Relaxed structures: CuAu(101) on La2SiO5(−101) (X1 oxyorthosilicate structure)

The metal film is strained to fit the substrate, and the learned potential PET-MAD placed it. DFT then relaxed the substrate's upper half and the film's two nearest planes, with the rest of the film rigid.

The substrate's slab alone (32 La, 80 O and 16 Si atoms), relaxed in r2SCAN+rVV10:
128
Lattice="-9.7047 0 0 0 -14.9259 0 0 0 31.5189" pbc="T T F"
O -1.15 -14.309 5.5
O -1.15 -6.846 5.5
O -4.599 -11.032 5.762
O -4.599 -3.569 5.762
O -7.136 -12.188 5.928
O -7.136 -4.725 5.928
O -2.465 -9.327 6.047
O -2.465 -1.864 6.047
O -7.154 -8.383 6.165
O -7.154 -0.92 6.165
La -8.573 -14.021 6.425
La -2.511 -12.241 6.361
La -8.573 -6.558 6.425
La -2.511 -4.778 6.361
Si -1.699 -8 6.542
Si -1.699 -0.537 6.542
Si -5.698 -11.859 6.633
Si -5.698 -4.396 6.633
La -4.842 -8.775 6.825
La -4.842 -1.312 6.825
La -8.412 -10.226 6.858
La -8.412 -2.763 6.858
O -0.263 -12.048 7.126
O -0.263 -4.585 7.126
O -4.922 -13.15 7.206
O -4.922 -5.688 7.206
O -0.341 -8.408 7.402
O -0.341 -0.945 7.402
O -2.771 -14.604 7.454
O -2.771 -7.141 7.454
O -6.142 -10.715 7.765
O -6.142 -3.252 7.765
O -2.663 -11.723 8.635
O -2.663 -4.26 8.635
O -8.469 -13.94 8.927
O -6.057 -7.782 8.937
O -8.469 -6.477 8.927
O -6.057 -0.319 8.937
O -3.936 -9.323 9.116
O -3.936 -1.86 9.116
O -8.627 -10.262 9.195
O -8.627 -2.799 9.195
La -3.975 -13.834 9.443
La -3.975 -6.371 9.443
La -0.358 -12.128 9.576
La -0.358 -4.665 9.576
Si -3.194 -10.608 9.734
Si -3.194 -3.145 9.734
Si -7.126 -14.349 9.789
Si -7.126 -6.886 9.789
La -0.274 -8.389 9.946
La -0.274 -0.925 9.946
La -6.351 -10.037 10.086
La -6.351 -2.574 10.086
O -1.666 -13.981 10.34
O -1.666 -6.518 10.34
O -6.379 -13.057 10.385
O -6.379 -5.595 10.385
O -4.241 -11.471 10.637
O -1.83 -10.223 10.556
O -4.241 -4.008 10.637
O -1.83 -2.76 10.556
O -7.688 -7.971 10.897
O -7.688 -0.508 10.897
O -4.087 -14.446 11.83
O -4.09 -6.992 11.82
O -7.571 -10.925 12.097
O -7.57 -3.473 12.087
O -0.28 -12.16 12.184
O -0.277 -4.715 12.156
O -5.447 -9.333 12.338
O -5.423 -1.884 12.336
O -0.436 -8.414 12.385
O -0.444 -0.956 12.368
La -5.464 -12.367 12.639
La -5.457 -4.892 12.626
La -1.818 -14.01 12.789
La -1.833 -6.543 12.766
Si -4.679 -8.053 12.932
Si -4.677 -0.592 12.934
Si -8.62 -11.775 13.009
Si -8.62 -4.339 12.984
La -1.749 -2.803 13.142
La -1.748 -10.267 13.154
La -7.834 -8.543 13.27
La -7.84 -1.115 13.283
O -3.18 -12.138 13.538
O -3.187 -4.673 13.511
O -7.888 -13.066 13.627
O -7.882 -5.63 13.596
O -5.756 -14.618 13.77
O -3.349 -8.475 13.806
O -5.741 -7.139 13.774
O -3.341 -0.996 13.812
O -9.146 -10.655 14.106
O -9.152 -3.232 14.085
O -5.665 -4.218 14.939
O -5.676 -11.682 14.955
O -9.088 -0.397 15.221
O -9.028 -7.754 15.303
O -1.779 -6.528 15.294
O -1.757 -13.983 15.371
O -6.882 -9.226 15.501
O -6.895 -1.799 15.528
O -1.826 -10.331 15.62
O -1.855 -2.907 15.577
La -3.399 -4.707 15.848
La -6.986 -13.624 15.903
La -3.402 -12.17 15.873
La -6.952 -6.159 15.888
Si -6.12 -10.529 16.076
Si -6.108 -3.087 16.087
Si -0.399 -14.47 16.194
Si -0.425 -6.884 16.177
La -3.244 -8.371 16.299
La -3.246 -0.916 16.305
La -9.293 -10.071 16.374
La -9.323 -2.771 16.368
O -4.671 -6.554 16.548
O -4.653 -14.009 16.561
O -9.406 -5.523 16.645
O -9.268 -13.205 16.738
O -4.682 -10.205 16.788
O -4.671 -2.758 16.792
O -7.236 -11.337 16.946
O -7.183 -3.949 16.955
O -0.965 -8.025 17.235
O -0.965 -0.702 17.22

The strained film alone (44 Au and 44 Cu atoms), relaxed in r2SCAN+rVV10:
88
Lattice="-9.7047 0 0 0 -14.9259 0 0 0 31.5189" pbc="T T F"
Au -6.25 -14.262 19.298
Au -1.837 -12.906 19.299
Au -7.128 -11.55 19.297
Au -2.723 -10.196 19.298
Au -8.014 -8.837 19.298
Au -3.601 -7.479 19.297
Au -8.899 -6.123 19.299
Au -4.483 -4.764 19.297
Au -0.073 -3.407 19.297
Au -5.366 -2.051 19.3
Au -0.952 -0.691 19.3
Cu -8.954 -13.584 19.371
Cu -4.533 -12.239 19.375
Cu -0.128 -10.879 19.378
Cu -5.424 -9.522 19.378
Cu -1.011 -8.169 19.383
Cu -6.305 -6.809 19.38
Cu -1.892 -5.449 19.379
Cu -7.187 -4.099 19.387
Cu -2.771 -2.74 19.378
Cu -8.067 -1.379 19.379
Cu -3.657 -0.018 19.377
Au -7.989 -14.783 21.55
Cu -0.934 -14.105 21.498
Au -3.579 -13.425 21.545
Cu -6.229 -12.747 21.499
Au -8.873 -12.067 21.544
Cu -1.818 -11.389 21.501
Au -4.461 -10.712 21.546
Cu -7.106 -10.034 21.496
Au -0.048 -9.356 21.544
Cu -2.697 -8.676 21.496
Au -5.343 -7.995 21.549
Cu -7.993 -7.318 21.498
Au -0.932 -6.64 21.546
Cu -3.578 -5.962 21.499
Au -6.225 -5.284 21.546
Cu -8.87 -4.603 21.496
Au -1.813 -3.926 21.547
Cu -4.463 -3.25 21.5
Au -7.108 -2.567 21.546
Cu -0.054 -1.891 21.499
Au -2.699 -1.213 21.543
Cu -5.346 -0.532 21.5
Cu -2.739 -14.645 23.712
Au -5.386 -13.966 23.712
Cu -8.032 -13.288 23.712
Au -0.974 -12.609 23.712
Cu -3.621 -11.931 23.712
Au -6.268 -11.252 23.712
Cu -8.915 -10.574 23.712
Au -1.857 -9.896 23.712
Cu -4.503 -9.217 23.712
Au -7.15 -8.539 23.712
Cu -0.092 -7.86 23.712
Au -2.739 -7.182 23.712
Cu -5.386 -6.503 23.712
Au -8.032 -5.825 23.712
Cu -0.974 -5.146 23.712
Au -3.621 -4.468 23.712
Cu -6.268 -3.789 23.712
Au -8.915 -3.111 23.712
Cu -1.857 -2.433 23.712
Au -4.503 -1.754 23.712
Cu -7.15 -1.076 23.712
Au -0.092 -0.397 23.712
Au -7.121 -14.5 25.928
Cu -0.063 -13.822 25.928
Au -2.71 -13.143 25.928
Cu -5.357 -12.465 25.928
Au -8.004 -11.786 25.928
Cu -0.945 -11.108 25.928
Au -3.592 -10.429 25.928
Cu -6.239 -9.751 25.928
Au -8.886 -9.072 25.928
Cu -1.828 -8.394 25.928
Au -4.474 -7.716 25.928
Cu -7.121 -7.037 25.928
Au -0.063 -6.359 25.928
Cu -2.71 -5.68 25.928
Au -5.357 -5.002 25.928
Cu -8.004 -4.323 25.928
Au -0.945 -3.645 25.928
Cu -3.592 -2.966 25.928
Au -6.239 -2.288 25.928
Cu -8.886 -1.61 25.928
Au -1.828 -0.931 25.928
Cu -4.474 -0.253 25.928

The substrate's slab alone (32 La, 80 O and 16 Si atoms), relaxed in r2SCAN+rVV10:
128
Lattice="-9.7047 0 0 0 -14.9259 0 0 0 31.5189" pbc="T T F"
O -1.15 -14.309 5.5
O -1.15 -6.846 5.5
O -4.599 -11.032 5.762
O -4.599 -3.569 5.762
O -7.136 -12.188 5.928
O -7.136 -4.725 5.928
O -2.465 -9.327 6.047
O -2.465 -1.864 6.047
O -7.154 -8.383 6.165
O -7.154 -0.92 6.165
La -8.573 -14.021 6.425
La -2.511 -12.241 6.361
La -8.573 -6.558 6.425
La -2.511 -4.778 6.361
Si -1.699 -8 6.542
Si -1.699 -0.537 6.542
Si -5.698 -11.859 6.633
Si -5.698 -4.396 6.633
La -4.842 -8.775 6.825
La -4.842 -1.312 6.825
La -8.412 -10.226 6.858
La -8.412 -2.763 6.858
O -0.263 -12.048 7.126
O -0.263 -4.585 7.126
O -4.922 -13.15 7.206
O -4.922 -5.688 7.206
O -0.341 -8.408 7.402
O -0.341 -0.945 7.402
O -2.771 -14.604 7.454
O -2.771 -7.141 7.454
O -6.142 -10.715 7.765
O -6.142 -3.252 7.765
O -2.663 -11.723 8.635
O -2.663 -4.26 8.635
O -8.469 -13.94 8.927
O -6.057 -7.782 8.937
O -8.469 -6.477 8.927
O -6.057 -0.319 8.937
O -3.936 -9.323 9.116
O -3.936 -1.86 9.116
O -8.627 -10.262 9.195
O -8.627 -2.799 9.195
La -3.975 -13.834 9.443
La -3.975 -6.371 9.443
La -0.358 -12.128 9.576
La -0.358 -4.665 9.576
Si -3.194 -10.608 9.734
Si -3.194 -3.145 9.734
Si -7.126 -14.349 9.789
Si -7.126 -6.886 9.789
La -0.274 -8.389 9.946
La -0.274 -0.925 9.946
La -6.351 -10.037 10.086
La -6.351 -2.574 10.086
O -1.666 -13.981 10.34
O -1.666 -6.518 10.34
O -6.379 -13.057 10.385
O -6.379 -5.595 10.385
O -4.241 -11.471 10.637
O -1.83 -10.223 10.556
O -4.241 -4.008 10.637
O -1.83 -2.76 10.556
O -7.688 -7.971 10.897
O -7.688 -0.508 10.897
O -4.089 -14.449 11.825
O -4.089 -6.986 11.825
O -7.572 -10.929 12.092
O -7.572 -3.466 12.092
O -0.278 -12.169 12.171
O -0.278 -4.706 12.171
O -5.435 -9.34 12.337
O -5.435 -1.877 12.337
O -0.44 -8.416 12.378
O -0.44 -0.953 12.378
La -5.459 -12.361 12.633
La -5.459 -4.898 12.633
La -1.827 -14.007 12.777
La -1.827 -6.544 12.777
Si -4.678 -8.054 12.933
Si -4.678 -0.591 12.933
Si -8.62 -11.788 12.997
Si -8.62 -4.325 12.997
La -1.748 -10.266 13.148
La -1.748 -2.803 13.148
La -7.837 -8.56 13.277
La -7.837 -1.097 13.277
O -3.185 -12.134 13.524
O -3.185 -4.671 13.524
O -7.882 -13.077 13.611
O -7.882 -5.614 13.611
O -5.749 -14.61 13.773
O -3.345 -8.468 13.808
O -5.749 -7.147 13.773
O -3.345 -1.005 13.808
O -9.149 -10.674 14.097
O -9.149 -3.211 14.097
O -5.667 -11.682 14.95
O -5.667 -4.219 14.95
O -1.767 -13.987 15.321
O -9.047 -7.803 15.27
O -1.767 -6.524 15.321
O -9.047 -0.34 15.27
O -6.887 -9.245 15.511
O -6.887 -1.782 15.511
O -1.838 -10.35 15.602
O -1.838 -2.887 15.602
La -6.971 -13.622 15.895
La -3.399 -12.17 15.861
La -6.971 -6.159 15.895
La -3.399 -4.707 15.861
Si -6.112 -10.538 16.082
Si -6.112 -3.075 16.082
Si -0.411 -14.401 16.181
Si -0.411 -6.938 16.181
La -3.242 -8.373 16.301
La -3.242 -0.91 16.301
La -9.305 -10.156 16.373
La -9.305 -2.693 16.373
O -4.661 -14.011 16.554
O -4.661 -6.548 16.554
O -9.342 -13.078 16.677
O -9.342 -5.615 16.677
O -4.676 -10.21 16.789
O -4.676 -2.748 16.789
O -7.208 -11.369 16.953
O -7.208 -3.906 16.953
O -0.965 -8.084 17.226
O -0.965 -0.621 17.226

The strained film alone (44 Au and 44 Cu atoms), relaxed in r2SCAN+rVV10:
88
Lattice="-9.7047 0 0 0 -14.9259 0 0 0 31.5189" pbc="T T F"
Au -5.381 -13.904 19.413
Au -0.97 -12.547 19.413
Au -6.263 -11.19 19.413
Au -1.852 -9.833 19.413
Au -7.146 -8.476 19.413
Au -2.734 -7.119 19.413
Au -8.028 -5.762 19.413
Au -3.617 -4.405 19.413
Au -8.91 -3.048 19.413
Au -4.499 -1.692 19.413
Au -0.088 -0.335 19.413
Cu -2.786 -14.589 19.477
Cu -8.08 -13.233 19.477
Cu -3.668 -11.876 19.477
Cu -8.962 -10.519 19.477
Cu -4.551 -9.162 19.477
Cu -0.139 -7.805 19.477
Cu -5.433 -6.448 19.477
Cu -1.022 -5.091 19.477
Cu -6.315 -3.734 19.477
Cu -1.904 -2.377 19.477
Cu -7.197 -1.021 19.477
Cu -0.099 -13.755 21.61
Cu -5.393 -12.398 21.61
Cu -0.982 -11.041 21.61
Cu -6.275 -9.684 21.61
Cu -1.864 -8.327 21.61
Cu -7.157 -6.97 21.61
Cu -2.746 -5.614 21.61
Cu -8.039 -4.257 21.61
Cu -3.628 -2.9 21.61
Cu -8.922 -1.543 21.61
Cu -4.511 -0.186 21.61
Au -7.157 -14.433 21.651
Au -2.746 -13.076 21.651
Au -8.039 -11.719 21.651
Au -3.628 -10.362 21.651
Au -8.921 -9.005 21.651
Au -4.51 -7.648 21.651
Au -0.099 -6.291 21.651
Au -5.392 -4.934 21.651
Au -0.981 -3.578 21.651
Au -6.275 -2.221 21.651
Au -1.863 -0.864 21.651
Cu -1.952 -14.312 23.822
Au -4.599 -13.633 23.822
Cu -7.246 -12.955 23.822
Au -0.188 -12.276 23.822
Cu -2.835 -11.598 23.822
Au -5.481 -10.919 23.822
Cu -8.128 -10.241 23.822
Au -1.07 -9.563 23.822
Cu -3.717 -8.884 23.822
Au -6.364 -8.206 23.822
Cu -9.01 -7.527 23.822
Au -1.952 -6.849 23.822
Cu -4.599 -6.17 23.822
Au -7.246 -5.492 23.822
Cu -0.188 -4.814 23.822
Au -2.835 -4.135 23.822
Cu -5.481 -3.457 23.822
Au -8.128 -2.778 23.822
Cu -1.07 -2.1 23.822
Au -3.717 -1.421 23.822
Cu -6.364 -0.743 23.822
Au -9.01 -0.064 23.822
Cu -3.688 -14.846 26.038
Au -6.335 -14.167 26.038
Cu -8.981 -13.489 26.038
Au -1.923 -12.81 26.038
Cu -4.57 -12.132 26.038
Au -7.217 -11.453 26.038
Cu -0.159 -10.775 26.038
Au -2.806 -10.097 26.038
Cu -5.452 -9.418 26.038
Au -8.099 -8.74 26.038
Cu -1.041 -8.061 26.038
Au -3.688 -7.383 26.038
Cu -6.335 -6.704 26.038
Au -8.981 -6.026 26.038
Cu -1.923 -5.347 26.038
Au -4.57 -4.669 26.038
Cu -7.217 -3.99 26.038
Au -0.159 -3.312 26.038
Cu -2.806 -2.633 26.038
Au -5.452 -1.955 26.038
Cu -8.099 -1.277 26.038
Au -1.041 -0.598 26.038
